Relaxed crystal structures

Cs3CdBrCl4 (I4/mcm), relaxed in r2SCAN+rVV10:
{"group": "I4/mcm", "cell": {"a": 9.241, "c": 14.98}, "sites": [["Cs", "4a", 0, 0, 0.25], ["Cs", "8h", 0.654, 0.154, 0], ["Cd", "4b", 0, 0.5, 0.25], ["Br", "4c", 0, 0, 0], ["Cl", "16l", 0.151, 0.651, 0.1516]]}

Cs2CdBr2Cl2 (P21/m), relaxed in r2SCAN+rVV10:
{"group": "P2_1/m", "cell": {"a": 7.428, "b": 7.396, "c": 10.081, "beta": 110.54}, "sites": [["Cs", "2e", 0.1896, 0.75, 0.5399], ["Cs", "2e", 0.2698, 0.75, 0.0736], ["Cd", "2e", 0.2125, 0.25, 0.2898], ["Br", "2e", 0.3787, 0.25, 0.5641], ["Br", "2e", 0.414, 0.25, 0.1283], ["Cl", "4f", -0.0155, 0.9928, 0.2292]]}

CsTlCdCl4 (P21/m), relaxed in r2SCAN+rVV10:
{"group": "P2_1/m", "cell": {"a": 7.186, "b": 7.141, "c": 9.258, "beta": 110.13}, "sites": [["Cs", "2e", 0.1878, 0.75, 0.533], ["Tl", "2e", 0.2936, 0.75, 0.0807], ["Cd", "2e", 0.2087, 0.25, 0.2586], ["Cl", "2e", 0.361, 0.25, 0.5446], ["Cl", "2e", 0.4442, 0.25, 0.1233], ["Cl", "4f", -0.0338, 0.9907, 0.1925]]}

Cs4Cd2Br3Cl5 (Pm), relaxed in r2SCAN+rVV10:
{"group": "Pm", "cell": {"a": 7.375, "b": 7.368, "c": 10.032, "beta": 110.32}, "sites": [["Cs", "1a", 0.8104, 0, 0.4601], ["Cs", "1a", 0.7196, 0, 0.9199], ["Cs", "1b", 0.1868, 0.5, 0.5374], ["Cs", "1b", 0.2895, 0.5, 0.071], ["Cd", "1a", 0.205, 0, 0.2827], ["Cd", "1b", 0.7851, 0.5, 0.714], ["Br", "1a", 0.3705, 0, 0.5586], ["Br", "1a", 0.4181, 0, 0.1276], ["Br", "1b", 0.6238, 0.5, 0.4376], ["Cl", "1b", 0.5732, 0.5, 0.8547], ["Cl", "2c", 0.9796, 0.26, 0.2211], ["Cl", "2c", 0.0144, 0.2424, 0.7736]]}

Cs4Cd2Br3Cl5 (Pm), relaxed in r2SCAN:
{"group": "Pm", "cell": {"a": 7.681, "b": 7.527, "c": 10.022, "beta": 109.44}, "sites": [["Cs", "1a", 0.8104, 0, 0.4601], ["Cs", "1a", 0.7342, 0, 0.932], ["Cs", "1b", 0.1958, 0.5, 0.546], ["Cs", "1b", 0.2821, 0.5, 0.0678], ["Cd", "1a", 0.2205, 0, 0.2932], ["Cd", "1b", 0.7783, 0.5, 0.7119], ["Br", "1a", 0.3826, 0, 0.5666], ["Br", "1a", 0.4223, 0, 0.1325], ["Br", "1b", 0.6206, 0.5, 0.4379], ["Cl", "1b", 0.5761, 0.5, 0.8567], ["Cl", "2c", 1.0031, 0.2546, 0.2327], ["Cl", "2c", -0.0007, 0.2477, 0.7712]]}

Cs2CdICl3 (P21/m), relaxed in r2SCAN+rVV10:
{"group": "P2_1/m", "cell": {"a": 7.682, "b": 7.388, "c": 9.923, "beta": 107.95}, "sites": [["Cs", "2e", 0.186, 0.75, 0.5481], ["Cs", "2e", 0.2625, 0.75, 0.0501], ["Cd", "2e", 0.2335, 0.25, 0.2918], ["I", "2e", 0.3831, 0.25, 0.5845], ["Cl", "2e", 0.4329, 0.25, 0.1413], ["Cl", "4f", 0.0131, 0.9937, 0.2316]]}
